Relaxed structures: amorphous SiO2/HfO2 with an oxide layer of 50% B and 50% Pb

Each slab has the added oxide between SiO2 below and HfO2 above. Learned potentials melted, quenched and relaxed it. DFT then relaxed only its middle, for up to 12 steps.

A slab (B4Hf24O106Pb4Si24), relaxed in r2SCAN:
162
Lattice="10.5 0 0 0 10.5 0 0 0 29" pbc="T T F"
O 4.412 6.795 5.172
O 7.144 5.593 5.273
O 6.762 8.245 5.311
O 9.366 8.758 5.32
O 7.743 0.365 5.506
O 1.712 7.989 5.502
O 1.966 5.513 5.708
Si 6.051 6.814 5.687
O 9.973 4.476 5.755
Si 2.872 6.86 5.893
Si 7.913 9.271 5.901
O 7.751 3.126 6.051
Si 8.308 4.665 6.077
Si 0.274 8.526 6.14
O 5.55 1.588 6.182
Si 7.18 1.645 6.381
Si 0.908 4.649 6.614
O 0.64 10.018 6.631
O 3.124 0.401 6.732
O 1.903 3.441 7.137
Si 4.538 0.977 7.3
O 5.881 6.712 7.299
O 10.245 7.582 7.34
O 8.402 5.485 7.474
O 3.268 7.054 7.47
O 7.734 9.245 7.549
Si 1.796 0.036 7.602
O 4.245 4.676 7.675
O 7.498 1.3 7.959
O 0.429 5.288 8.046
Si 3.195 3.532 8.149
Si 4.544 6.226 8.057
Si 9.655 6.299 8.125
O 5.365 10.351 8.15
O 4.045 2.17 8.258
O 1.057 1.199 8.497
Si 6.973 10.341 8.508
O 2.264 9.379 8.648
O 4.614 6.435 9.628
O 9.28 6.752 9.614
O 2.861 3.763 9.728
Si 0.797 1.249 10.095
O 7.126 10.208 10.08
Si 2.547 9.439 10.274
O 6.989 5.69 10.451
O 10.019 0.385 10.648
O 0.461 2.771 10.631
O 2.067 0.44 10.75
O 4.433 1.805 10.797
Si 5.43 5.765 10.84
O 4.097 9.143 10.786
Si 8.45 6.197 10.869
Si 3.745 3.223 11.017
O 1.692 8.315 11.114
O 4.97 4.304 11.235
O 9.248 4.867 11.389
Pb 6.299 1.153 11.553
Si 9.974 3.468 11.736
O 8.24 7.446 11.896
O 5.154 6.812 12.037
O 8.913 2.261 12.107
Si 4.652 8.349 12.107
Si 9.551 0.715 12.164
O 2.866 3.28 12.344
O 6.058 9.081 12.586
O 8.477 10.079 12.649
Si 1.817 7.887 12.691
O 1.679 6.247 12.845
Si 7.655 8.668 12.779
O 0.338 3.837 13.08
O 3.377 8.296 13.135
O 0.216 0.819 13.271
O 0.755 8.543 13.656
Si 0.977 5.149 13.821
Pb 2.162 2.163 13.972
O 7.928 8.248 14.304
O 10.227 5.847 14.607
O 2.024 4.532 14.903
Pb 10.257 9.857 15.007
B 7.909 7.601 15.512
B 10.337 6.771 15.603
Pb 3.293 6.178 15.766
O 4.026 9.663 15.839
O 9.173 7.353 16.077
O 1.039 7.142 16.166
O 6.778 7.355 16.177
O 6.196 0.089 16.323
O 1.812 10.419 16.307
B 2.847 9.558 16.536
B 5.195 9.761 16.568
O 2.784 8.672 17.613
O 2.596 5.557 17.883
O 5.235 9.136 17.869
O 0.049 2.185 17.997
O 2.532 2.216 18.015
O 7.797 2.192 18.007
O 7.799 5.506 18.043
O 5.295 5.56 18.027
O 5.309 2.203 18.123
O 0.089 5.541 18.125
O 7.764 9.152 18.111
Hf 6.724 7.282 18.22
O 0.195 9.162 18.164
Hf 1.249 0.544 18.264
Hf 6.681 0.473 18.323
Hf 1.228 7.317 18.29
Hf 1.364 3.878 18.436
Hf 6.618 3.864 18.488
O 2.832 0.217 19.493
Hf 3.936 2.095 19.529
Hf 3.963 5.628 19.54
Hf 3.981 9.018 19.534
Hf 9.194 2.135 19.561
Hf 9.181 5.598 19.573
Hf 9.19 9.126 19.553
O 2.768 7.361 19.733
O 8.114 0.417 19.821
O 2.813 3.912 19.837
O 8.091 7.334 19.755
O 8.044 3.849 19.927
O 5.345 7.406 19.918
O 5.334 0.314 19.959
O 0.119 0.462 20
O 0.106 3.822 20.026
O 0.066 7.339 20
O 5.322 3.902 20.053
O 4.186 2.12 21.692
O 9.44 2.119 21.668
O 4.185 5.62 21.691
O 9.439 5.618 21.668
O 4.185 9.119 21.692
O 9.439 9.118 21.668
O 1.468 2.112 21.877
O 6.713 2.122 21.875
O 1.467 5.614 21.874
O 6.712 5.619 21.876
O 1.468 9.115 21.877
O 6.711 9.12 21.878
Hf 0.354 0.364 22.156
Hf 5.598 0.37 22.173
Hf 0.354 3.863 22.153
Hf 5.598 3.869 22.174
Hf 0.353 7.365 22.153
Hf 5.598 7.368 22.173
Hf 2.933 2.113 23.275
Hf 8.19 2.119 23.256
Hf 2.933 5.613 23.273
Hf 8.19 5.617 23.255
Hf 2.934 9.113 23.275
Hf 8.189 9.118 23.255
O 4.229 0.367 23.647
O 9.481 0.368 23.623
O 4.229 3.867 23.649
O 9.484 3.865 23.624
O 4.229 7.365 23.648
O 9.483 7.369 23.622
O 1.785 0.363 23.696
O 7.042 0.371 23.69
O 1.786 3.864 23.691
O 7.044 3.87 23.692
O 1.786 7.363 23.691
O 7.044 7.368 23.69

A slab (B4Hf24O106Pb4Si24), relaxed in r2SCAN:
162
Lattice="10.5 0 0 0 10.5 0 0 0 29" pbc="T T F"
O 4.008 6.889 5.25
O 0.987 2.714 5.388
O 1.86 5.415 5.376
O 1.375 8.033 5.434
O 0.278 0.039 5.58
O 5.607 4.732 5.62
O 6.736 7.254 5.634
Si 2.464 6.873 5.846
O 9.162 8.438 5.788
Si 5.41 6.345 5.944
O 5.872 1.86 5.971
Si 0.933 4.253 6.009
O 9.908 4.815 6.115
Si 0.179 8.973 6.087
Si 1.073 1.298 6.239
O 6.916 9.828 6.233
Si 6.163 3.413 6.437
Si 7.649 8.38 6.425
O 2.594 0.757 6.46
O 7.766 3.491 6.456
Si 6.219 0.589 6.968
Si 8.824 4.387 7.255
O 1.383 4.031 7.539
O 5.21 6.527 7.542
O 2.664 7.051 7.466
O 4.829 0.07 7.664
O 0.377 8.959 7.685
O 0.527 1.597 7.769
Si 3.307 0.58 7.915
O 5.564 3.476 7.938
O 8.032 5.595 7.935
O 7.77 8.082 8.036
O 7.292 1.156 8.08
Si 3.836 6.4 8.393
O 3.392 2.081 8.538
Si 0.557 3.048 8.518
O 9.531 3.603 8.495
O 3.46 4.846 8.516
Si 4.21 3.451 8.802
O 2.446 10.055 8.878
Si 7.957 6.846 9.014
Si 1.16 9.08 9.1
Si 7.481 0.64 9.671
O 4.152 7.136 9.784
O 1.543 7.653 9.789
O 6.682 6.437 9.91
O 8.253 9.774 9.898
O 1.059 3.113 10.055
O 9.057 7.403 10.062
O 0.205 9.745 10.201
O 8.212 1.914 10.344
O 4.459 3.45 10.403
O 6.044 0.395 10.523
Si 5.432 6.93 10.747
Si 9.421 8.902 10.829
O 1.09 5.5 11.217
Si 0.517 4.022 11.317
O 6.802 4.006 11.274
Si 1.31 7.13 11.329
O 9.415 3.972 11.422
Si 8.077 3.046 11.467
O 5.773 8.316 11.523
Si 5.25 4.113 11.706
O 5.037 5.753 11.823
Si 5.701 9.959 11.825
Pb 3.223 1.705 11.888
O 10.469 7.826 11.94
O 8.995 9.685 12.226
O 2.529 7.424 12.309
O 4.203 10.165 12.37
O 1.185 3.24 12.614
O 7.842 2.392 12.909
O 4.639 3.251 12.904
O 6.647 10.223 13.123
Pb 4.131 7.912 13.579
Si 8.155 9.786 13.577
B 0.559 2.826 13.789
O 9.982 3.544 14.216
Pb 9.798 7.061 14.237
O 1.033 1.717 14.44
O 8.124 8.42 14.407
O 8.819 0.472 14.555
Hf 8.359 2.588 14.763
O 0.58 9.021 15.013
O 2.002 7.083 15.31
B 1.797 8.446 15.253
O 2.898 9.304 15.368
O 7.263 3.959 15.714
Hf 0.111 0.412 15.772
Pb 3.397 2.732 16.106
O 9.485 2.017 16.366
B 6.409 3.913 16.757
O 5.629 2.793 16.956
O 0.822 4.397 17.041
O 3.464 4.879 16.961
O 10.28 7.012 17.043
Hf 1.703 6.178 17.139
O 4.414 0.689 17.24
Hf 3.699 9.381 17.23
O 9.496 9.991 17.258
O 1.296 1.205 17.39
O 5.18 8.165 17.533
O 6.208 4.917 17.703
O 2.051 8.213 17.658
O 7.505 0.852 17.852
Hf 10.286 3.035 17.853
B 8.307 10.266 17.867
O 8.615 3.766 18.518
Hf 5.735 1.377 18.562
Hf 9.723 8.003 18.611
O 7.948 9.168 18.634
O 3.337 2.716 18.814
Hf 4.205 4.68 18.788
O 2.891 6.216 19.03
O 8.03 6.756 19.119
Hf 6.327 8.106 19.112
O 3.031 9.922 19.169
Hf 2.064 1.249 19.272
Hf 7.389 4.891 19.424
O 0.56 2.589 19.638
O 5.804 3.158 19.637
O 0.467 6.779 19.632
Hf 2.205 8.088 19.65
O 0.476 9.517 19.624
O 5.651 9.979 19.627
O 5.531 6.233 19.701
O 3.972 1.14 21.281
O 9.222 1.143 21.27
O 3.972 4.639 21.281
O 9.226 4.645 21.267
O 3.968 8.147 21.282
O 9.222 8.154 21.267
O 1.254 1.144 21.473
O 6.5 1.141 21.475
O 1.254 4.642 21.469
O 6.5 4.644 21.467
O 1.251 8.146 21.474
O 6.498 8.144 21.468
Hf 0.139 2.892 21.752
Hf 5.386 2.892 21.761
Hf 0.141 6.394 21.75
Hf 5.385 6.393 21.762
Hf 0.137 9.896 21.755
Hf 5.383 9.893 21.764
Hf 2.723 1.141 22.867
Hf 7.977 1.142 22.858
Hf 2.722 4.639 22.865
Hf 7.976 4.644 22.852
Hf 2.721 8.143 22.868
Hf 7.975 8.145 22.853
O 4.02 2.889 23.237
O 9.27 2.895 23.223
O 4.02 6.392 23.238
O 9.273 6.396 23.22
O 4.019 9.892 23.243
O 9.271 9.896 23.23
O 1.575 2.893 23.288
O 6.83 2.897 23.283
O 1.578 6.391 23.283
O 6.831 6.395 23.281
O 1.576 9.894 23.288
O 6.83 9.891 23.286

A slab (B4Hf24O106Pb4Si24), relaxed in r2SCAN:
162
Lattice="10.5 0 0 0 10.5 0 0 0 29" pbc="T T F"
O 7.545 0.778 5.114
O 10.329 0.141 5.23
O 1.851 8.677 5.342
O 4.796 1.503 5.458
O 2.276 0.732 5.608
O 6.737 3.185 5.626
O 2.401 5.958 5.56
Si 8.825 0.057 5.842
O 4.416 7.71 5.843
O 8.548 8.969 5.837
Si 6.364 1.635 5.871
Si 1.202 10.078 5.935
O 6.147 5.694 6.038
Si 2.773 7.508 5.995
O 2.776 3.269 6.118
Si 3.366 1.736 6.225
Si 2.027 4.667 6.528
O 0.393 4.509 6.574
Si 6.69 4.343 6.738
O 9.346 6.672 6.778
Si 5.548 6.995 6.799
Si 8.456 7.984 7.103
O 8.212 4.478 7.281
O 6.854 7.806 7.311
O 8.913 0.657 7.374
Si 9.656 5.201 7.389
O 6.475 1.238 7.453
O 0.888 9.844 7.526
O 2.497 7.604 7.595
O 3.584 1.217 7.74
O 5.593 3.934 7.881
O 2.55 5.073 8.016
O 4.798 6.534 8.16
Si 7.773 1.135 8.437
O 9.142 8.653 8.408
Si 3.217 6.475 8.506
Si 0.05 9.358 8.828
O 10.115 5.268 8.937
O 8.242 2.534 9.112
Si 3.945 1.06 9.283
Si 5.312 3.689 9.461
O 7.423 0.204 9.719
O 5.147 2.082 9.684
O 0.848 8.28 9.748
O 10.268 0.082 9.873
O 4.395 10.101 9.864
O 3.059 6.807 10.041
O 2.572 1.436 10.07
O 3.943 4.246 10.098
O 6.62 4.314 10.2
Si 7.866 3.32 10.498
Si 10.377 5.029 10.512
O 1.369 4.465 10.8
O 9.2 4.041 11.048
Si 7.323 0.634 11.299
Si 2.893 4.279 11.348
O 10.249 6.44 11.293
Si 0.587 7.811 11.287
Si 10.203 0.031 11.504
O 7.226 2.238 11.515
Si 4.604 9.808 11.474
Si 3.334 7.066 11.608
Si 2.427 1.385 11.684
O 4.468 8.213 11.782
O 6.078 10.32 11.927
O 8.737 0.383 12.048
O 10.331 9.011 12.037
O 0.897 0.988 12.069
O 1.956 7.71 12.142
O 3.449 0.219 12.222
O 2.86 2.877 12.194
O 3.431 5.559 12.23
O 5.874 3.782 14.491
O 0.508 2.934 14.717
Pb 1.71 9.279 14.691
O 7.324 5.724 14.775
B 1.706 2.809 15.024
O 0.581 7.429 14.995
O 3.831 8.689 15.009
B 6.347 4.909 15.153
O 2.938 2.594 15.268
Pb 8.718 2.903 15.472
Pb 8.211 7.526 15.681
B 0.659 6.44 15.91
Hf 4.787 3.098 16.066
B 3.944 9.195 16.247
O 1.776 5.751 16.273
O 8.963 1.051 16.414
O 5.711 4.952 16.425
O 5.955 1.689 16.601
O 9.921 6.15 16.557
O 2.764 9.726 16.82
O 5.091 9.257 17.011
O 3.849 3.591 17.861
O 7.598 6.864 17.85
O 0.396 9.426 18.039
O 7.707 9.722 18.044
Hf 5.914 0.265 18.073
Hf 9.452 0.337 18.147
O 0.711 1.537 18.07
O 7.768 4.26 18.127
Hf 2.378 5.273 18.13
O 0.465 4.241 18.166
O 4.135 6.215 18.171
Hf 9.355 5.54 18.431
Hf 6.004 5.619 18.426
Hf 2.141 0.239 18.495
O 4.023 0.909 18.52
O 1.419 6.778 18.983
O 6.088 1.852 19.442
Pb 4.126 8.18 19.449
O 9.158 1.842 19.497
Hf 7.581 8.337 19.604
Hf 4.054 2.683 19.679
Hf 0.586 2.921 19.66
O 9.29 7.068 19.73
Hf 0.435 8.3 19.727
Hf 7.597 3.07 19.764
O 6.077 7.012 19.868
O 2.264 1.766 20.01
O 2.386 4.265 20.032
O 5.79 4.306 20.041
O 5.985 9.683 19.999
O 2.05 9.58 20.139
O 9.291 9.63 20.133
O 9.362 4.338 20.187
O 0.565 3.188 21.797
O 4.067 3.188 21.794
O 7.569 3.19 21.792
O 0.558 8.44 21.79
O 4.068 8.438 21.79
O 7.578 8.44 21.79
O 0.566 0.467 21.984
O 4.067 0.464 21.985
O 7.569 0.467 21.981
O 0.564 5.714 21.986
O 4.065 5.713 21.986
O 7.566 5.716 21.981
Hf 2.313 4.599 22.279
Hf 5.816 4.6 22.276
Hf 9.314 4.597 22.277
Hf 9.317 9.848 22.275
Hf 2.314 9.853 22.273
Hf 5.819 9.851 22.271
Hf 0.566 1.933 23.379
Hf 4.067 1.935 23.376
Hf 7.569 1.933 23.375
Hf 0.563 7.187 23.374
Hf 4.066 7.186 23.373
Hf 7.568 7.186 23.372
O 5.818 3.228 23.747
O 2.312 8.479 23.741
O 5.819 8.478 23.741
O 2.316 0.787 23.8
O 5.818 0.786 23.799
O 9.316 0.783 23.802
O 2.316 3.228 23.752
O 9.312 3.226 23.751
O 2.314 6.039 23.801
O 5.816 6.038 23.8
O 9.313 6.034 23.802
O 9.317 8.477 23.752

A slab (B4Hf24O106Pb4Si24), relaxed in r2SCAN:
162
Lattice="10.5 0 0 0 10.5 0 0 0 29" pbc="T T F"
O 3.939 5.173 5.236
O 6.318 6.711 5.213
O 8.316 8.392 5.391
O 9.181 1.003 5.533
O 1.421 1.264 5.466
O 1.202 4.577 5.531
O 3.978 0.631 5.667
O 8.992 4.563 5.729
O 10.44 6.802 5.739
O 5.67 9.144 5.699
O 0.269 9.429 5.667
O 6.534 1.057 5.891
Si 5.37 5.598 5.904
Si 6.825 8.054 5.974
Si 0.126 0.5 6.05
O 6.305 4.277 6.061
Si 2.709 4.539 6.123
Si 9.786 8.22 6.098
Si 10.389 5.257 6.212
Si 5.329 0.082 6.342
Si 2.78 1.459 6.336
O 3.137 3.019 6.42
Si 7.97 1.132 6.614
Si 7.769 4.099 6.719
O 8.038 2.604 7.249
O 4.993 6.322 7.305
O 2.613 5.385 7.508
O 7.034 8.044 7.603
O 0.086 0.824 7.662
O 9.595 8.329 7.713
O 8.042 10.459 7.726
O 2.591 0.856 7.837
O 10.423 5.112 7.846
O 5.168 0.045 7.965
O 7.86 4.992 8.069
Si 3.793 6.082 8.348
Si 8.206 8.943 8.291
Si 1.27 0.757 8.764
Si 9.235 4.966 8.938
O 3.323 7.485 9.031
Si 5.934 10.189 9.411
O 4.422 5.198 9.578
O 1.016 9.908 9.637
O 7.337 9.251 9.66
O 1.343 1.987 9.799
O 9.388 3.598 9.789
O 9.099 6.178 10.023
O 6.245 1.108 10.111
O 4.725 9.455 10.202
Si 3.78 8.192 10.431
Si 5.082 5.629 11.009
O 6.695 5.696 11.002
Si 1.196 9.574 11.223
O 2.498 8.621 11.322
Si 1.506 2.034 11.414
Si 9.235 3.272 11.373
Si 8.237 5.977 11.41
O 4.55 7.119 11.359
Si 6.663 1.357 11.672
O 8.112 2.158 11.655
O 2.893 2.708 11.814
O 10.472 8.838 11.943
O 1.473 0.497 11.969
O 0.183 2.807 11.955
O 8.805 4.633 12.135
O 4.539 4.696 12.19
O 5.52 2.312 12.32
O 8.45 7.213 12.397
O 6.845 0.001 12.461
Si 4.203 3.178 12.668
Si 9.65 8.045 13.153
Pb 9.454 0.832 13.972
O 0.161 7.097 13.964
Pb 2.687 7.384 14.127
O 8.893 9.143 14.062
O 3.872 3.162 14.22
Pb 6.625 9.593 14.442
O 1.882 5.354 14.607
O 7.496 0.997 15.083
O 1.292 2.445 15.473
Pb 7.248 3.043 15.74
Hf 2.645 3.859 15.672
Hf 0.412 6.051 15.94
O 4.274 6.775 16.035
O 9.692 4.551 16.119
O 1.854 8.215 16.14
O 10.027 1.054 16.181
B 0.479 1.992 16.432
O 4.631 4.379 16.444
O 10.026 7.935 16.439
B 4.775 5.725 16.713
B 0.686 8.656 16.675
O 1.994 5.225 17.134
B 4.543 3.2 17.346
O 3.284 2.781 17.492
O 5.713 2.608 17.578
O 5.443 9.39 17.717
O 0.596 9.632 17.668
O 0.505 2.424 17.778
O 8.306 2.519 17.763
O 8.078 5.967 17.918
O 5.372 6.086 17.884
O 8.311 9.511 17.942
Hf 4.322 7.881 17.989
O 0.017 6.104 18.086
Hf 9.363 0.712 18.192
Hf 9.353 4.308 18.195
Hf 9.156 7.69 18.416
O 2.551 7.791 18.976
Hf 1.629 5.825 19.305
O 2.659 0.705 19.371
Hf 1.875 2.548 19.386
Hf 6.672 2.476 19.433
Hf 6.648 9.635 19.362
Hf 6.697 5.835 19.463
Hf 1.568 9.604 19.488
O 7.912 0.817 19.595
O 2.764 4.288 19.643
O 0.225 4.175 19.745
O 7.957 4.192 19.668
O 7.669 7.746 19.717
O 0.096 0.641 19.8
O 5.19 7.775 19.802
O 5.461 0.791 19.886
O 5.474 4.202 19.883
O 0.056 7.929 19.864
O 1.276 2.496 21.495
O 6.527 2.497 21.497
O 1.277 6.005 21.493
O 6.527 6.001 21.497
O 1.279 9.503 21.494
O 6.528 9.502 21.497
O 4 2.506 21.691
O 9.249 2.507 21.691
O 4 6.005 21.692
O 9.248 6.006 21.689
O 4 9.505 21.69
O 9.251 9.504 21.69
Hf 5.115 0.755 21.98
Hf 10.365 0.755 21.978
Hf 5.114 4.256 21.983
Hf 10.363 4.257 21.98
Hf 5.115 7.756 21.98
Hf 10.365 7.755 21.978
Hf 2.529 2.502 23.079
Hf 7.78 2.503 23.081
Hf 2.528 6.004 23.079
Hf 7.78 6.004 23.081
Hf 2.529 9.504 23.079
Hf 7.781 9.503 23.081
O 1.237 4.256 23.449
O 1.236 0.755 23.451
O 3.677 0.754 23.504
O 6.487 0.756 23.453
O 8.928 0.754 23.503
O 3.677 4.254 23.507
O 6.486 4.254 23.455
O 8.928 4.256 23.507
O 1.236 7.757 23.451
O 3.677 7.754 23.505
O 6.486 7.758 23.453
O 8.928 7.753 23.505

A slab (B4Hf24O106Pb4Si24), relaxed in r2SCAN:
162
Lattice="10.5 0 0 0 10.5 0 0 0 29" pbc="T T F"
O 1.486 5.811 5.03
O 1.448 0.438 5.324
O 2.027 2.975 5.286
O 0.643 8.482 5.387
O 9.312 0.175 5.705
O 3.98 1.221 5.702
Si 1.259 4.335 5.744
O 10.128 4.132 5.783
O 6.756 0.891 5.867
Si 1.515 7.2 5.94
O 5.111 9.277 5.948
Si 0.287 9.986 5.946
Si 2.407 1.551 6.02
O 3.102 7.544 6.153
Si 5.26 0.381 6.272
Si 8.188 0.898 6.679
Si 4.492 8.036 6.831
O 8.543 2.497 7.006
Si 9.067 4.085 7.039
O 7.865 5.227 6.96
O 5.612 6.841 7.027
O 1.867 4.511 7.247
O 0.76 6.857 7.346
O 0.387 9.993 7.569
O 2.063 1.444 7.65
Si 6.961 6.324 7.825
O 5.217 0.581 7.873
O 8.077 10.421 8.024
Si 0.943 5.465 8.167
O 10.018 4.666 8.29
O 7.754 7.709 8.258
O 4.125 8.691 8.288
Si 0.948 0.635 8.571
O 10.319 1.717 8.969
Si 7.692 9.18 8.99
Si 4.861 9.972 8.981
O 6.786 5.523 9.234
O 1.568 5.507 9.648
O 6.197 9.322 9.574
O 8.389 3.338 9.8
O 1.478 10.376 9.872
O 4.018 0.13 10.177
Si 9.689 2.479 10.236
Si 7.455 4.563 10.358
O 8.513 9.519 10.362
O 0.27 3.453 10.912
O 6.196 3.735 10.938
Si 2.617 0.019 11.03
Si 1.267 4.734 11.044
O 6.75 1.029 11.336
O 9.291 1.343 11.349
O 8.34 5.429 11.428
Si 8.152 0.168 11.473
O 2.245 1.485 11.707
O 2.623 4.121 11.685
Si 6.115 2.434 11.893
O 0.465 5.797 11.952
O 2.68 9.394 12.136
O 4.568 2.292 12.287
Si 3.024 2.718 12.431
Si 9.456 5.969 12.506
O 9.245 7.519 12.879
O 8.178 9.935 12.912
O 6.938 2.844 13.216
O 4.878 6.997 13.187
Pb 4.577 9.182 13.336
B 6.079 6.728 13.682
Pb 0.254 1.931 13.777
Si 8.362 8.542 13.791
O 9.409 5.07 13.856
O 6.563 5.447 13.932
O 2.528 2.802 13.983
O 6.936 7.804 14.007
Si 6.526 3.901 14.395
O 5.131 3.479 15.042
O 8.989 8.985 15.192
Si 9.205 4.458 15.318
O 7.805 3.605 15.374
O 2.624 5.628 15.471
O 0.169 0.804 15.631
O 10.402 3.414 15.626
O 4.06 8.574 15.625
Hf 3.313 3.854 15.771
O 1.224 8.29 16.053
O 8.969 5.512 16.534
Hf 2.709 7.225 16.575
Hf 10.32 9.486 16.62
B 4.868 8.769 16.716
O 6.005 9.475 16.849
Pb 6.882 1.097 16.937
O 2.235 2.679 17.113
Hf 0.284 2.051 17.242
O 4.158 4.382 17.507
B 8.52 4.743 17.604
O 9.098 0.738 17.723
O 1.196 0.202 17.834
O 4.384 7.97 17.785
O 7.257 4.743 18.058
O 9.467 3.874 18.154
O 9.618 8.342 18.159
O 2.201 6.825 18.509
O 3.814 0.983 18.696
Pb 6.977 8.094 18.691
Hf 3.389 3.168 18.844
O 6.94 0.725 19.156
O 1.66 4.402 19.219
O 0.205 2.028 19.467
B 1.773 5.83 19.525
Hf 1.856 0.474 19.68
Hf 8.954 0.752 19.806
O 5.299 2.921 19.764
Hf 3.975 7.621 19.847
Hf 6.523 4.569 19.896
O 5.512 6.233 19.857
O 0.389 6.127 20.018
Hf 10.034 8.067 20.043
O 5.402 9.175 19.995
Hf 5.175 0.668 20.081
Hf 10.115 4.122 20.062
O 0.237 9.871 20.191
O 8.306 5.522 20.409
O 2.847 9.339 20.413
O 8.319 9.273 20.424
O 2.648 2.199 20.519
O 8.342 2.609 20.463
O 2.822 6.028 20.521
O 4.231 0.648 22.084
O 9.478 0.657 22.072
O 4.235 4.15 22.082
O 9.48 4.155 22.076
O 4.235 7.643 22.087
O 9.482 7.652 22.077
O 1.704 0.643 22.268
O 6.951 0.658 22.276
O 1.705 4.143 22.27
O 6.953 4.16 22.281
O 1.709 7.642 22.275
O 6.953 7.655 22.279
Hf 2.821 2.395 22.561
Hf 8.066 2.407 22.561
Hf 2.823 5.891 22.565
Hf 8.068 5.906 22.565
Hf 2.821 9.394 22.566
Hf 8.066 9.407 22.559
Hf 0.231 0.645 23.656
Hf 5.482 0.653 23.67
Hf 0.232 4.143 23.659
Hf 5.482 4.153 23.672
Hf 0.233 7.643 23.66
Hf 5.484 7.65 23.674
O 4.188 2.402 24.039
O 9.439 2.403 24.032
O 4.185 5.894 24.047
O 9.437 5.901 24.038
O 4.185 9.4 24.045
O 9.435 9.407 24.03
O 1.38 2.392 24.083
O 6.631 2.404 24.092
O 1.377 5.89 24.084
O 6.63 5.907 24.098
O 1.376 9.393 24.084
O 6.628 9.404 24.089

A slab (B4Hf24O106Pb4Si24), relaxed in r2SCAN:
162
Lattice="10.5 0 0 0 10.5 0 0 0 29" pbc="T T F"
O 3.78 10.468 5.086
O 1.109 0.936 5.165
O 6.567 9.819 5.345
O 9.047 0.356 5.375
O 8.426 7.992 5.503
Si 2.573 0.771 5.845
Si 8.095 9.594 5.877
Si 10.237 1.318 6
O 10.096 2.97 6.01
O 6.473 6.124 6.002
Si 5.128 10.182 6.01
O 3.135 2.263 6.184
O 8.878 5.301 6.249
Si 7.968 6.648 6.359
O 5.051 3.951 6.529
O 5.435 1.147 6.692
O 4.681 8.892 6.895
Si 4.541 2.48 6.98
Si 9.962 4.317 6.972
Si 5.628 5.337 7.152
O 0.673 5.413 7.251
O 2.347 10.496 7.281
O 8.275 9.634 7.49
O 10.433 0.871 7.554
O 2.32 7.533 7.67
O 4.578 6.407 7.76
O 7.896 7.128 7.928
Si 3.906 7.888 7.909
Si 0.96 6.769 8.145
O 10.276 7.886 8.133
Si 1.273 0.52 8.385
O 9.624 3.639 8.419
O 6.603 4.826 8.351
Si 8.754 8.41 8.441
O 4.354 2.448 8.586
O 1.87 1.83 9.138
O 4.114 8.468 9.397
Si 3.155 2.671 9.643
O 1.001 9.967 9.6
O 1.118 6.314 9.695
O 2.662 4.198 9.845
O 8.42 8.848 9.921
Si 9.251 3.403 9.96
Si 6.733 4.904 9.98
O 8.556 1.967 10.262
O 8.268 4.607 10.383
O 5.781 3.781 10.609
Si 2.137 5.499 10.639
O 6.412 6.319 10.69
O 0.019 3.437 10.934
Si 3.812 7.986 10.906
O 3.85 2.157 10.997
O 3.442 6.403 10.966
Si 1.142 9.579 11.186
O 6.345 1.316 11.468
O 2.515 8.771 11.456
Si 8.778 8.962 11.482
Si 5.306 2.566 11.581
O 10.366 8.655 11.638
Si 7.943 1.416 11.669
O 5.13 8.186 11.829
O 8.525 10.46 12.009
O 1.112 0.374 12.141
O 1.404 5.213 12.076
Si 6.398 7.137 12.1
O 7.798 7.96 12.273
Si 0.66 3.781 12.37
O 1.864 2.773 12.632
O 8.287 2.407 12.915
O 3.647 0.625 13.021
Si 2.171 1.218 13.057
O 5.391 3.118 13.079
O 6.115 6.325 13.45
O 10.062 3.835 13.582
B 8.88 3.181 13.893
Pb 3.936 5.392 13.917
Pb 5.002 9.7 14.221
O 1.802 1.271 14.66
O 6.584 0.725 14.901
Hf 5.985 2.549 14.932
O 3.837 2.577 15.099
O 8.242 3.261 15.114
O 8.239 6.702 15.07
B 3.086 1.423 15.184
Pb 10.131 7.543 15.306
O 5.437 4.53 15.451
O 4.55 7.213 15.592
Hf 6.466 6.321 15.706
O 3.661 0.32 15.757
O 2.33 4.468 15.796
B 1.444 5.285 16.376
Pb 8.878 0.596 16.531
O 0.1 5.08 16.718
O 1.836 6.49 16.905
O 5.429 2.272 16.988
Hf 3.899 3.734 17.028
O 6.884 7.987 17.096
O 10.432 2.264 17.211
O 9.829 8.763 17.231
Hf 9.015 3.83 17.342
O 7.403 5.135 17.36
O 2.336 9.063 17.36
O 4.881 9.212 17.362
O 2.774 2.108 17.532
O 4.577 5.588 17.535
B 6.217 9.133 17.468
Hf 3.673 7.446 17.55
Hf 3.441 0.22 17.769
O 7.944 2.268 18.004
O 7.021 10.119 18.042
Hf 1.154 2.36 18.741
O 2.192 4.185 18.654
Hf 6.153 1.942 18.826
Hf 8.383 8.622 18.783
Hf 0.893 9.044 18.803
Hf 0.968 5.776 18.867
Hf 6.118 5.772 18.934
O 1.782 0.392 19.026
O 5.216 3.724 19.206
O 10.018 3.995 19.16
O 2.139 7.331 19.194
O 4.723 0.575 19.273
O 4.784 7.263 19.286
O 10.062 7.348 19.294
O 9.682 10.291 19.274
O 7.502 7.074 19.482
O 0.741 2.022 20.941
O 5.994 2.022 20.947
O 0.744 5.518 20.939
O 5.993 5.524 20.947
O 0.743 9.019 20.941
O 5.996 9.019 20.945
O 3.468 2.025 21.143
O 8.714 2.023 21.135
O 3.466 5.526 21.141
O 8.716 5.526 21.134
O 3.466 9.027 21.143
O 8.718 9.023 21.135
Hf 4.582 0.275 21.434
Hf 9.831 0.275 21.423
Hf 4.582 3.776 21.432
Hf 9.83 3.774 21.421
Hf 4.58 7.277 21.433
Hf 9.832 7.274 21.422
Hf 1.995 2.023 22.527
Hf 7.248 2.022 22.529
Hf 1.994 5.522 22.527
Hf 7.249 5.524 22.528
Hf 1.993 9.023 22.529
Hf 7.25 9.02 22.529
O 0.702 0.273 22.896
O 5.956 0.273 22.904
O 0.701 3.774 22.895
O 5.955 3.776 22.904
O 8.395 3.774 22.947
O 0.701 7.274 22.896
O 5.954 7.278 22.903
O 3.142 0.275 22.958
O 8.397 0.273 22.95
O 3.142 3.774 22.955
O 3.14 7.274 22.956
O 8.397 7.272 22.952
